Relaxed structures from a DFT study of these cases:
- octylphosphonic acid adsorbed on amorphous SiO2 with 4.1 OH per nm²
- the reaction OctPO3H2 → C8H18O3P* + H* (by O-H scission, opening one of the surface's Si-O bonds; OctPO3H2 = octylphosphonic acid) on amorphous SiO2 with 4.1 OH per nm²
- the reaction OH* + OctPO3H2 → C8H18O3P* + H2O (OctPO3H2 = octylphosphonic acid) on amorphous SiO2 with 4.1 OH per nm²

They can include metastable forms and reference structures, such as a clean host or a free molecule. Learned potentials proposed many of the starting structures, and made any amorphous part.

A slab (C8H43O123PSi58), relaxed in r2SCAN+rVV10 with the first 68 atoms held:
233
Lattice="16.9037 0 0 -0.0083 17.1644 0 0 0 32.5" pbc="T T F"
H 10.616 1.342 6
H 2.16 9.924 6
H 2.668 0.668 6.221
H 15.612 7.37 6.189
H 7.798 8.538 6.236
H 11.116 9.25 6.221
H 7.156 15.952 6.189
H 16.246 17.12 6.236
O 8.445 7.943 6.618
O 16.893 16.526 6.618
O 2.127 1.013 6.933
O 10.575 9.595 6.933
O 16.772 5.327 7.092
O 8.316 13.909 7.092
H 2.018 3.974 7.212
H 10.465 12.556 7.212
Si 10.798 1.414 7.449
Si 15.903 6.655 7.436
Si 2.342 9.997 7.449
Si 7.447 15.237 7.436
O 12.301 2.023 7.744
Si 9.534 8.569 7.654
O 3.845 10.606 7.744
Si 1.078 17.151 7.654
H 5.013 0.811 7.884
H 13.46 9.394 7.884
Si 1.007 4.649 8.027
Si 9.455 13.231 8.027
O 9.667 2.399 8.086
O 14.518 6.223 8.148
O 2.218 8.501 8.092
O 1.211 10.981 8.086
O 6.062 14.805 8.148
O 10.665 17.083 8.092
O 10.306 7.273 8.21
O 1.85 15.855 8.21
O 16.693 7.598 8.481
O 8.237 16.18 8.481
O 14.925 2.126 8.704
O 6.469 10.708 8.704
O 0.374 0.865 8.784
O 1.732 5.892 8.81
O 8.822 9.447 8.784
O 10.179 14.474 8.81
O 10.386 4.781 8.875
O 1.93 13.363 8.875
Si 13.327 1.973 9
O 0.263 3.551 8.951
Si 1.32 7.47 8.968
Si 4.871 10.555 9
O 8.71 12.133 8.951
Si 9.767 16.052 8.968
Si 16.445 2.143 9.301
Si 9.608 3.452 9.312
Si 10.824 6.255 9.346
Si 7.989 10.725 9.301
Si 1.152 12.034 9.312
Si 2.368 14.837 9.346
O 13.062 0.506 9.647
O 4.606 9.089 9.647
O 8.096 3.811 9.835
O 16.543 12.393 9.835
O 12.956 3.131 10.101
O 4.5 11.713 10.101
O 10.35 2.717 10.562
O 1.894 11.3 10.562
O 10.039 6.651 10.685
O 1.583 15.233 10.685
Si 5.187 0.864 9.322
Si 13.625 9.448 9.329
O 6.334 1.974 9.445
O 14.759 10.571 9.454
O 12.414 6.218 9.657
Si 14.005 6.524 9.672
O 3.958 14.796 9.66
Si 5.548 15.104 9.669
O 14.197 8.089 9.986
O 5.731 16.669 9.995
O 3.838 1.255 10.135
O 12.28 9.816 10.16
O 1.253 7.874 10.536
O 9.701 16.452 10.536
Si 7.006 2.887 10.564
Si 15.447 11.478 10.568
O 14.885 5.773 10.821
O 6.442 14.352 10.806
O 16.503 1.98 10.9
O 8.037 10.562 10.903
Si 13.205 0.101 11.218
Si 4.743 8.679 11.217
O 5.8 3.729 11.259
O 14.262 12.34 11.27
O 2.122 2.56 11.517
O 6.157 7.989 11.513
O 10.559 11.11 11.548
O 14.615 16.587 11.516
Si 3.249 1.413 11.632
O 7.908 1.986 11.578
O 16.352 10.57 11.575
Si 13.175 3.003 11.708
O 0.154 4.392 11.749
O 3.528 7.758 11.712
Si 11.716 9.98 11.672
Si 4.718 11.585 11.703
O 11.982 16.334 11.71
O 8.604 12.959 11.775
Si 9.47 2.359 11.911
Si 0.569 2.82 11.899
Si 1.007 10.942 11.907
Si 9.013 11.381 11.912
O 14.656 3.507 12.039
Si 15.52 4.871 12.018
Si 1.957 8.096 11.968
O 6.197 12.095 12.04
Si 7.067 13.453 12.008
Si 10.415 16.677 11.963
O 13.108 1.448 12.101
Si 10.053 7.346 12.143
O 4.662 10.03 12.104
Si 1.6 15.933 12.139
O 11.173 8.54 12.22
O 2.718 17.136 12.193
O 8.622 8.032 12.379
O 0.173 16.613 12.381
O 10.19 1.042 12.489
O 1.734 9.63 12.49
O 4.446 1.971 12.645
Si 5.185 3.454 12.737
O 12.184 3.771 12.73
O 12.887 10.59 12.652
Si 13.633 12.044 12.74
O 3.727 12.357 12.721
Si 7.091 7.87 12.826
O 0.921 12.259 12.834
Si 15.544 16.47 12.835
O 9.379 3.663 12.853
O 1.428 7.167 13.171
O 9.877 15.747 13.166
O 4.13 4.519 13.344
O 10.208 6.185 13.269
O 12.584 13.132 13.349
O 1.779 14.775 13.265
O 0.404 2.253 13.385
O 6.791 6.382 13.387
O 8.825 10.819 13.406
O 15.229 14.978 13.381
O 15.435 5.42 13.534
O 6.956 14.033 13.514
O 6.495 3.627 13.693
O 14.937 12.231 13.705
O 15.293 0.52 13.895
H 4.572 0.662 13.939
O 6.812 9.091 13.888
Si 1.23 13.397 13.941
Si 9.687 4.805 13.96
Si 12.224 3.664 14.384
Si 6.834 5.089 14.373
Si 3.756 12.258 14.37
Si 15.289 13.692 14.369
Si 16.257 1.722 14.497
H 4.582 10.178 14.463
Si 7.724 10.333 14.476
H 13.1 1.613 14.617
O 4.586 0.103 14.74
O 3.486 6.69 14.739
Si 1.942 7.23 14.73
Si 10.37 15.822 14.726
O 6.816 11.621 14.825
Si 12.553 13.822 14.841
O 11.915 15.291 14.767
O 12.309 2.108 14.861
O 15.338 3.002 14.862
O 10.825 4.235 14.935
Si 14.987 4.603 14.899
O 8.362 5.02 14.883
Si 4.078 5.197 14.854
O 3.876 10.708 14.854
O 2.354 12.811 14.926
Si 6.485 13.229 14.872
O 16.818 13.628 14.868
O 13.37 4.615 14.958
O 4.872 13.251 14.95
H 10.87 0.83 15.14
H 2.436 9.415 15.113
O 10.242 0.123 15.361
O 5.616 5.297 15.422
O 1.83 8.7 15.359
O 14.075 13.907 15.43
O 1.062 6.212 15.64
O 9.48 14.791 15.622
O 0.166 1.109 15.737
H 1.108 1.341 15.839
O 3.087 4.373 15.82
O 8.575 9.826 15.757
O 11.569 12.979 15.835
O 2.915 1.715 15.893
H 3.06 3.383 15.858
H 1.578 5.429 15.913
H 11.654 12.027 15.924
H 9.994 14.023 15.925
P 4.146 0.888 16.036
H 16.388 5.82 16.092
H 7.912 14.406 16.064
H 2.671 15.607 16.088
H 6.218 1.536 16.249
O 15.542 5.341 16.196
O 7.046 13.963 16.175
O 5.333 1.898 16.378
H 8.115 9.471 16.518
H 1.245 13.794 16.983
H 16.429 9.093 17.093
H 0.42 11.476 17.059
C 2.837 15.871 17.139
H 4.99 16.167 17.134
C 4.079 16.764 17.26
H 3.807 14.001 17.496
H 1.954 16.429 17.465
H 2.769 11.899 17.685
H 1.828 9.577 17.913
C 2.993 14.584 17.944
C 1.718 13.748 17.966
C 0.728 11.409 18.111
H 4.137 0.072 18.245
C 16.663 9.063 18.16
C 1.958 12.284 18.315
H 16.848 8.021 18.425
C 0.96 9.946 18.469
H 15.777 9.395 18.708
H 16.793 11.803 18.7
H 0.999 14.187 18.667
H 3.31 14.82 18.966
H 2.31 12.196 19.351
H 1.216 9.871 19.532

A slab (C8H43O123PSi58), relaxed in r2SCAN+rVV10 with the first 68 atoms held:
233
Lattice="16.9037 0 0 -0.0083 17.1644 0 0 0 32.5" pbc="T T F"
H 10.616 1.342 6
H 2.16 9.924 6
H 2.668 0.668 6.221
H 15.612 7.37 6.189
H 7.798 8.538 6.236
H 11.116 9.25 6.221
H 7.156 15.952 6.189
H 16.246 17.12 6.236
O 8.445 7.943 6.618
O 16.893 16.526 6.618
O 2.127 1.013 6.933
O 10.575 9.595 6.933
O 16.772 5.327 7.092
O 8.316 13.909 7.092
H 2.018 3.974 7.212
H 10.465 12.556 7.212
Si 10.798 1.414 7.449
Si 15.903 6.655 7.436
Si 2.342 9.997 7.449
Si 7.447 15.237 7.436
O 12.301 2.023 7.744
Si 9.534 8.569 7.654
O 3.845 10.606 7.744
Si 1.078 17.151 7.654
H 5.013 0.811 7.884
H 13.46 9.394 7.884
Si 1.007 4.649 8.027
Si 9.455 13.231 8.027
O 9.667 2.399 8.086
O 14.518 6.223 8.148
O 2.218 8.501 8.092
O 1.211 10.981 8.086
O 6.062 14.805 8.148
O 10.665 17.083 8.092
O 10.306 7.273 8.21
O 1.85 15.855 8.21
O 16.693 7.598 8.481
O 8.237 16.18 8.481
O 14.925 2.126 8.704
O 6.469 10.708 8.704
O 0.374 0.865 8.784
O 1.732 5.892 8.81
O 8.822 9.447 8.784
O 10.179 14.474 8.81
O 10.386 4.781 8.875
O 1.93 13.363 8.875
Si 13.327 1.973 9
O 0.263 3.551 8.951
Si 1.32 7.47 8.968
Si 4.871 10.555 9
O 8.71 12.133 8.951
Si 9.767 16.052 8.968
Si 16.445 2.143 9.301
Si 9.608 3.452 9.312
Si 10.824 6.255 9.346
Si 7.989 10.725 9.301
Si 1.152 12.034 9.312
Si 2.368 14.837 9.346
O 13.062 0.506 9.647
O 4.606 9.089 9.647
O 8.096 3.811 9.835
O 16.543 12.393 9.835
O 12.956 3.131 10.101
O 4.5 11.713 10.101
O 10.35 2.717 10.562
O 1.894 11.3 10.562
O 10.039 6.651 10.685
O 1.583 15.233 10.685
Si 5.177 0.856 9.332
Si 13.626 9.448 9.328
O 6.294 1.994 9.47
O 14.763 10.569 9.452
O 12.414 6.216 9.658
Si 14.005 6.524 9.672
O 3.958 14.805 9.664
Si 5.552 15.103 9.67
O 14.194 8.089 9.988
O 5.753 16.666 9.988
O 3.819 1.186 10.165
O 12.281 9.821 10.156
O 1.253 7.87 10.536
O 9.698 16.454 10.536
Si 7 2.899 10.576
Si 15.45 11.474 10.568
O 14.893 5.775 10.818
O 6.44 14.346 10.808
O 16.495 1.975 10.899
O 8.037 10.56 10.902
Si 13.199 0.103 11.22
Si 4.743 8.677 11.215
O 5.818 3.755 11.289
O 14.267 12.337 11.271
O 2.114 2.517 11.533
O 6.157 7.987 11.507
O 10.56 11.113 11.545
O 14.604 16.58 11.527
O 7.908 1.989 11.578
O 16.356 10.565 11.572
Si 3.266 1.394 11.672
Si 13.179 3.006 11.706
O 0.163 4.383 11.74
O 3.529 7.752 11.708
Si 11.717 9.984 11.668
Si 4.715 11.583 11.705
O 11.975 16.34 11.711
O 8.603 12.955 11.778
Si 9.468 2.363 11.911
Si 0.565 2.808 11.899
Si 1.01 10.937 11.911
Si 9.013 11.377 11.913
O 14.661 3.51 12.034
Si 15.53 4.869 12.011
Si 1.96 8.09 11.968
O 6.196 12.09 12.041
Si 7.065 13.448 12.01
Si 10.408 16.681 11.965
O 13.112 1.452 12.103
Si 10.054 7.353 12.139
O 4.659 10.027 12.104
Si 1.576 15.916 12.141
O 11.175 8.543 12.214
O 2.724 17.109 12.275
O 8.623 8.038 12.369
O 0.164 16.624 12.368
O 10.189 1.047 12.491
O 1.738 9.624 12.488
O 4.449 1.983 12.649
O 12.191 3.782 12.726
O 12.887 10.589 12.65
Si 13.635 12.041 12.739
O 3.725 12.357 12.723
Si 5.184 3.451 12.756
Si 7.094 7.863 12.817
Si 15.539 16.46 12.84
O 9.381 3.669 12.852
O 0.92 12.241 12.855
O 1.43 7.162 13.171
O 9.872 15.755 13.171
O 10.211 6.195 13.265
O 12.587 13.133 13.34
O 1.74 14.756 13.258
O 0.375 2.256 13.386
O 4.14 4.535 13.357
O 6.805 6.369 13.366
O 8.83 10.807 13.404
O 15.251 14.963 13.382
O 15.452 5.415 13.53
O 6.957 14.028 13.516
O 6.489 3.619 13.727
O 14.935 12.221 13.71
O 15.292 0.497 13.917
O 6.812 9.078 13.884
Si 9.69 4.816 13.953
Si 1.223 13.38 13.964
H 3.243 16.831 14.091
Si 12.231 3.688 14.379
Si 6.843 5.092 14.373
H 4.561 10.167 14.444
Si 3.757 12.256 14.377
Si 15.29 13.679 14.376
Si 16.23 1.726 14.497
Si 7.728 10.317 14.473
H 13.119 1.646 14.646
O 3.493 6.713 14.743
Si 1.94 7.228 14.731
Si 10.379 15.837 14.728
O 15.29 2.992 14.848
O 3.867 10.701 14.848
O 6.824 11.607 14.821
Si 12.55 13.822 14.832
O 11.92 15.294 14.755
O 12.318 2.135 14.867
O 10.832 4.257 14.928
Si 14.986 4.606 14.892
O 13.37 4.652 14.95
O 8.371 5.03 14.884
Si 4.096 5.226 14.858
O 2.361 12.817 14.939
O 4.884 13.236 14.95
Si 6.494 13.214 14.874
O 16.812 13.608 14.894
H 5.756 0.948 14.991
O 3.359 16.543 15.013
H 10.898 0.846 15.133
H 2.407 9.411 15.14
O 10.273 0.139 15.359
O 5.635 5.332 15.427
O 1.802 8.691 15.371
O 14.07 13.905 15.426
O 1.074 6.184 15.627
O 9.489 14.818 15.637
O 0.175 1.166 15.745
O 2.898 1.782 15.709
H 1.103 1.476 15.776
H 3.095 3.402 15.825
O 3.135 4.392 15.848
O 8.579 9.802 15.75
O 11.562 12.981 15.823
H 7.87 1.94 15.886
H 1.61 5.419 15.915
H 11.641 12.029 15.911
H 9.996 14.044 15.934
P 3.696 0.555 16.014
C 5.462 0.755 16.03
H 16.417 5.786 16.084
H 7.924 14.406 16.057
O 15.566 5.315 16.194
O 7.07 13.942 16.172
H 5.865 16.938 16.292
H 8.117 9.429 16.503
H 5.619 2.821 16.646
H 10.037 2.619 16.774
C 7.529 1.852 16.925
C 6.006 1.844 16.954
H 7.901 0.881 17.275
H 7.873 3.936 17.323
H 12.248 3.524 17.369
O 3.376 17.089 17.428
H 10.134 4.938 17.574
H 2.435 16.962 17.604
C 8.159 2.967 17.748
C 9.679 2.856 17.78
H 12.419 5.986 17.756
H 5.652 1.675 17.975
C 11.901 3.961 18.312
C 10.385 4.117 18.256
H 9.968 2.004 18.407
H 13.71 5.137 18.592
C 12.629 5.274 18.558
H 7.761 2.952 18.769
H 12.161 3.235 19.089
H 10.009 4.411 19.244
H 12.314 5.728 19.5

A slab (C8H43O123PSi58), relaxed in r2SCAN+rVV10 with the first 68 atoms held:
233
Lattice="16.9037 0 0 -0.0083 17.1644 0 0 0 32.5" pbc="T T F"
H 10.616 1.342 6
H 2.16 9.924 6
H 2.668 0.668 6.221
H 15.612 7.37 6.189
H 7.798 8.538 6.236
H 11.116 9.25 6.221
H 7.156 15.952 6.189
H 16.246 17.12 6.236
O 8.445 7.943 6.618
O 16.893 16.526 6.618
O 2.127 1.013 6.933
O 10.575 9.595 6.933
O 16.772 5.327 7.092
O 8.316 13.909 7.092
H 2.018 3.974 7.212
H 10.465 12.556 7.212
Si 10.798 1.414 7.449
Si 15.903 6.655 7.436
Si 2.342 9.997 7.449
Si 7.447 15.237 7.436
O 12.301 2.023 7.744
Si 9.534 8.569 7.654
O 3.845 10.606 7.744
Si 1.078 17.151 7.654
H 5.013 0.811 7.884
H 13.46 9.394 7.884
Si 1.007 4.649 8.027
Si 9.455 13.231 8.027
O 9.667 2.399 8.086
O 14.518 6.223 8.148
O 2.218 8.501 8.092
O 1.211 10.981 8.086
O 6.062 14.805 8.148
O 10.665 17.083 8.092
O 10.306 7.273 8.21
O 1.85 15.855 8.21
O 16.693 7.598 8.481
O 8.237 16.18 8.481
O 14.925 2.126 8.704
O 6.469 10.708 8.704
O 0.374 0.865 8.784
O 1.732 5.892 8.81
O 8.822 9.447 8.784
O 10.179 14.474 8.81
O 10.386 4.781 8.875
O 1.93 13.363 8.875
Si 13.327 1.973 9
O 0.263 3.551 8.951
Si 1.32 7.47 8.968
Si 4.871 10.555 9
O 8.71 12.133 8.951
Si 9.767 16.052 8.968
Si 16.445 2.143 9.301
Si 9.608 3.452 9.312
Si 10.824 6.255 9.346
Si 7.989 10.725 9.301
Si 1.152 12.034 9.312
Si 2.368 14.837 9.346
O 13.062 0.506 9.647
O 4.606 9.089 9.647
O 8.096 3.811 9.835
O 16.543 12.393 9.835
O 12.956 3.131 10.101
O 4.5 11.713 10.101
O 10.35 2.717 10.562
O 1.894 11.3 10.562
O 10.039 6.651 10.685
O 1.583 15.233 10.685
Si 5.179 0.859 9.324
Si 13.625 9.447 9.33
O 6.311 1.981 9.457
O 14.76 10.57 9.455
O 12.414 6.217 9.657
Si 14.005 6.523 9.672
O 3.957 14.799 9.663
Si 5.549 15.104 9.669
O 14.196 8.088 9.987
O 5.737 16.667 9.994
O 3.811 1.212 10.128
O 12.28 9.817 10.16
O 1.255 7.873 10.536
O 9.699 16.453 10.535
Si 7.001 2.894 10.566
Si 15.448 11.477 10.569
O 14.887 5.774 10.822
O 6.438 14.348 10.807
O 16.489 1.977 10.9
O 8.037 10.563 10.903
Si 13.202 0.098 11.216
Si 4.744 8.679 11.217
O 5.809 3.752 11.258
O 14.265 12.34 11.274
O 2.104 2.534 11.511
O 6.159 7.994 11.515
O 10.559 11.113 11.546
O 14.609 16.576 11.51
Si 3.258 1.417 11.633
O 7.906 1.986 11.574
O 16.353 10.57 11.576
Si 13.172 3.001 11.708
O 3.53 7.756 11.713
Si 11.714 9.981 11.671
Si 4.717 11.584 11.704
O 11.978 16.335 11.71
O 0.151 4.384 11.754
O 8.602 12.96 11.776
Si 9.466 2.361 11.91
Si 0.557 2.81 11.902
Si 1.008 10.939 11.909
Si 9.013 11.383 11.912
O 14.651 3.509 12.041
Si 15.518 4.87 12.02
Si 1.96 8.091 11.97
O 6.195 12.094 12.044
Si 7.064 13.452 12.01
Si 10.41 16.679 11.963
O 13.111 1.445 12.101
Si 10.052 7.346 12.144
O 4.657 10.03 12.104
Si 1.588 15.927 12.139
O 11.17 8.541 12.218
O 2.733 17.126 12.238
O 8.62 8.029 12.384
O 0.171 16.623 12.37
O 10.186 1.044 12.49
O 1.732 9.626 12.493
O 4.449 1.983 12.611
Si 5.189 3.448 12.731
O 12.178 3.765 12.729
O 12.885 10.59 12.652
Si 13.633 12.042 12.742
O 3.725 12.357 12.723
O 9.376 3.665 12.85
Si 7.089 7.872 12.832
O 0.924 12.257 12.839
Si 15.54 16.466 12.827
O 1.435 7.157 13.17
O 9.87 15.748 13.163
O 4.134 4.516 13.337
O 10.211 6.184 13.268
O 12.586 13.135 13.346
O 1.768 14.776 13.271
O 0.39 2.242 13.386
O 6.78 6.392 13.402
O 8.827 10.821 13.406
O 15.248 14.969 13.372
O 15.432 5.418 13.537
O 6.951 14.036 13.515
O 6.504 3.632 13.68
O 14.935 12.226 13.711
H 3.726 17.013 13.792
O 15.279 0.511 13.887
O 6.811 9.098 13.89
Si 1.227 13.391 13.95
Si 9.683 4.806 13.959
Si 12.215 3.66 14.383
Si 6.831 5.086 14.373
Si 3.754 12.254 14.374
Si 15.29 13.688 14.368
Si 16.237 1.715 14.496
H 4.573 10.171 14.465
Si 7.728 10.335 14.478
H 13.077 1.601 14.597
O 4.176 16.799 14.628
Si 1.939 7.201 14.732
Si 10.363 15.82 14.724
O 3.479 6.657 14.761
O 6.827 11.627 14.831
Si 12.552 13.826 14.837
O 11.909 15.292 14.761
O 12.297 2.104 14.86
O 15.318 2.995 14.855
O 10.818 4.233 14.935
Si 14.975 4.598 14.898
O 8.36 5.027 14.881
Si 4.079 5.166 14.854
O 3.867 10.702 14.855
O 2.355 12.813 14.933
Si 6.484 13.231 14.874
O 16.817 13.621 14.877
O 13.36 4.615 14.955
O 4.871 13.243 14.954
H 10.852 0.83 15.143
H 2.419 9.388 15.122
O 10.229 0.118 15.362
O 5.614 5.276 15.427
O 1.822 8.668 15.372
O 14.075 13.918 15.423
H 6.149 1.125 15.566
O 1.052 6.174 15.626
O 9.476 14.783 15.615
O 0.14 1.106 15.741
O 2.86 1.607 15.673
P 4.022 0.682 15.795
H 1.097 1.297 15.794
O 5.333 1.584 15.799
H 3.053 3.322 15.761
O 3.097 4.307 15.806
O 8.579 9.825 15.757
O 11.573 12.981 15.833
H 1.563 5.388 15.898
H 9.99 14.016 15.918
H 11.679 12.035 15.951
H 16.379 5.801 16.096
H 7.906 14.411 16.07
O 15.531 5.328 16.2
O 7.034 13.978 16.175
H 2.429 15.675 16.259
H 8.122 9.424 16.497
H 16.5 9.08 17.112
H 0.47 11.461 17.11
H 1.232 13.786 17.074
H 4.909 16.152 17.135
C 4.019 16.786 17.224
C 2.751 15.917 17.278
H 3.77 14.054 17.498
H 1.934 16.487 17.729
H 2.805 11.915 17.76
H 1.888 9.57 17.969
C 2.975 14.602 18.016
H 4.146 0.236 18.119
C 1.716 13.742 18.054
C 16.721 9.038 18.181
C 0.767 11.389 18.165
H 0.008 7.994 18.436
C 1.983 12.28 18.389
C 1.008 9.927 18.514
H 15.827 9.355 18.724
H 16.821 11.77 18.747
H 0.996 14.164 18.765
H 3.342 14.794 19.031
H 2.328 12.187 19.426
H 1.248 9.846 19.581

A slab (C8H43O123PSi58), relaxed in r2SCAN+rVV10 with the first 68 atoms held:
233
Lattice="16.9037 0 0 -0.0083 17.1644 0 0 0 32.5" pbc="T T F"
H 10.616 1.342 6
H 2.16 9.924 6
H 2.668 0.668 6.221
H 15.612 7.37 6.189
H 7.798 8.538 6.236
H 11.116 9.25 6.221
H 7.156 15.952 6.189
H 16.246 17.12 6.236
O 8.445 7.943 6.618
O 16.893 16.526 6.618
O 2.127 1.013 6.933
O 10.575 9.595 6.933
O 16.772 5.327 7.092
O 8.316 13.909 7.092
H 2.018 3.974 7.212
H 10.465 12.556 7.212
Si 10.798 1.414 7.449
Si 15.903 6.655 7.436
Si 2.342 9.997 7.449
Si 7.447 15.237 7.436
O 12.301 2.023 7.744
Si 9.534 8.569 7.654
O 3.845 10.606 7.744
Si 1.078 17.151 7.654
H 5.013 0.811 7.884
H 13.46 9.394 7.884
Si 1.007 4.649 8.027
Si 9.455 13.231 8.027
O 9.667 2.399 8.086
O 14.518 6.223 8.148
O 2.218 8.501 8.092
O 1.211 10.981 8.086
O 6.062 14.805 8.148
O 10.665 17.083 8.092
O 10.306 7.273 8.21
O 1.85 15.855 8.21
O 16.693 7.598 8.481
O 8.237 16.18 8.481
O 14.925 2.126 8.704
O 6.469 10.708 8.704
O 0.374 0.865 8.784
O 1.732 5.892 8.81
O 8.822 9.447 8.784
O 10.179 14.474 8.81
O 10.386 4.781 8.875
O 1.93 13.363 8.875
Si 13.327 1.973 9
O 0.263 3.551 8.951
Si 1.32 7.47 8.968
Si 4.871 10.555 9
O 8.71 12.133 8.951
Si 9.767 16.052 8.968
Si 16.445 2.143 9.301
Si 9.608 3.452 9.312
Si 10.824 6.255 9.346
Si 7.989 10.725 9.301
Si 1.152 12.034 9.312
Si 2.368 14.837 9.346
O 13.062 0.506 9.647
O 4.606 9.089 9.647
O 8.096 3.811 9.835
O 16.543 12.393 9.835
O 12.956 3.131 10.101
O 4.5 11.713 10.101
O 10.35 2.717 10.562
O 1.894 11.3 10.562
O 10.039 6.651 10.685
O 1.583 15.233 10.685
Si 5.174 0.867 9.331
Si 13.621 9.454 9.326
O 6.305 1.994 9.464
O 14.76 10.571 9.457
O 12.415 6.211 9.66
Si 14.002 6.529 9.666
O 3.957 14.802 9.657
Si 5.548 15.107 9.672
O 14.185 8.092 9.99
O 5.741 16.672 9.985
O 12.272 9.836 10.136
O 3.826 1.228 10.162
O 1.251 7.87 10.536
O 9.703 16.457 10.536
Si 6.999 2.901 10.574
Si 15.454 11.475 10.568
O 14.901 5.775 10.801
O 6.423 14.359 10.826
O 16.492 1.979 10.903
O 8.041 10.565 10.899
Si 13.198 0.099 11.218
Si 4.745 8.683 11.218
O 5.817 3.761 11.286
O 14.289 12.361 11.271
O 6.161 8.002 11.518
O 10.567 11.15 11.518
O 14.601 16.57 11.515
O 7.907 1.995 11.581
O 2.111 2.521 11.56
Si 11.705 10.005 11.648
O 16.355 10.562 11.573
Si 3.269 1.391 11.677
Si 13.176 3.007 11.702
O 3.53 7.752 11.71
Si 4.713 11.584 11.708
O 8.596 12.98 11.741
O 11.975 16.343 11.718
O 0.16 4.374 11.771
Si 9.467 2.36 11.911
Si 0.564 2.795 11.915
Si 1.01 10.938 11.908
Si 9.017 11.408 11.89
O 14.654 3.519 12.038
Si 15.529 4.874 11.996
Si 1.963 8.095 11.963
O 6.192 12.093 12.044
Si 7.06 13.453 12.019
Si 10.404 16.676 11.97
O 13.117 1.452 12.106
Si 10.054 7.364 12.133
O 4.65 10.029 12.102
Si 1.594 15.924 12.145
O 11.154 8.566 12.173
O 2.714 17.115 12.225
O 8.621 8.029 12.378
O 0.161 16.609 12.381
O 10.189 1.046 12.496
O 1.732 9.624 12.49
O 12.895 10.596 12.619
O 4.445 1.997 12.652
O 12.188 3.785 12.722
Si 13.623 12.053 12.718
O 3.716 12.348 12.728
Si 5.186 3.452 12.754
O 9.396 3.671 12.849
Si 7.092 7.883 12.834
O 0.91 12.243 12.85
Si 15.534 16.441 12.826
O 1.423 7.162 13.164
O 9.873 15.745 13.171
O 10.234 6.201 13.26
O 12.597 13.163 13.301
O 1.742 14.762 13.271
O 0.36 2.237 13.409
O 4.138 4.533 13.375
O 6.78 6.388 13.375
O 8.832 10.851 13.376
O 15.236 14.949 13.382
O 15.42 5.458 13.504
O 6.978 13.995 13.54
O 6.492 3.639 13.718
O 14.907 12.182 13.734
O 15.259 0.496 13.89
Si 9.692 4.827 13.941
O 6.836 9.092 13.904
Si 1.22 13.381 13.959
H 13.011 1.614 14.446
Si 12.214 3.704 14.371
Si 6.845 5.106 14.365
Si 3.755 12.242 14.381
Si 15.271 13.662 14.378
Si 16.165 1.743 14.475
Si 7.791 10.31 14.487
H 4.642 10.198 14.624
Si 1.923 7.228 14.722
O 12.585 8.132 14.662
Si 10.365 15.79 14.736
O 15.252 3.037 14.817
O 3.467 6.696 14.753
H 13.082 7.321 14.835
Si 12.523 13.783 14.829
O 11.913 15.269 14.768
O 12.337 2.161 14.869
O 10.824 4.272 14.939
Si 14.953 4.645 14.858
O 13.334 4.719 14.928
O 8.374 5.047 14.864
Si 4.118 5.236 14.861
O 3.846 10.688 14.863
O 6.854 11.572 14.864
O 2.356 12.81 14.935
Si 6.514 13.177 14.899
O 16.799 13.592 14.884
O 4.899 13.2 14.952
H 10.819 0.812 15.14
H 2.412 9.4 15.143
H 14.326 10.278 15.332
O 10.234 0.084 15.39
O 5.643 5.33 15.438
O 1.793 8.687 15.368
O 14.053 13.885 15.425
O 1.038 6.183 15.609
O 11.488 10.185 15.572
O 9.493 14.743 15.621
O 8.644 9.737 15.724
H 9.604 9.906 15.702
H 11.552 11.898 15.705
O 0.099 1.247 15.767
O 11.55 12.884 15.755
O 3.158 4.408 15.888
H 1.56 5.438 15.949
P 12.526 9.16 15.871
H 10.004 13.95 15.867
H 16.373 5.827 16.058
O 13.981 9.755 16.07
H 7.919 14.372 16.101
H 3.428 3.558 16.244
O 15.499 5.395 16.158
O 7.067 13.906 16.204
H 10.573 7.297 16.295
H 16.541 0.827 16.494
H 8.884 5.891 17.067
C 10.808 7.644 17.308
C 12.242 8.189 17.341
H 7.344 4.085 17.37
H 12.981 7.379 17.35
H 10.111 8.46 17.511
H 5.569 2.315 17.565
H 11.21 5.657 18.031
C 9.09 6.04 18.131
H 12.427 8.806 18.223
C 10.54 6.491 18.268
C 7.332 4.278 18.45
H 8.427 6.852 18.454
C 5.494 2.558 18.63
H 9.453 3.977 18.636
H 6.606 5.088 18.598
H 4.738 3.34 18.746
C 8.718 4.758 18.865
H 7.581 2.227 19.046
H 5.136 1.667 19.147
C 6.842 3.027 19.163
H 10.761 6.792 19.299
H 8.756 4.913 19.95
H 6.768 3.222 20.238
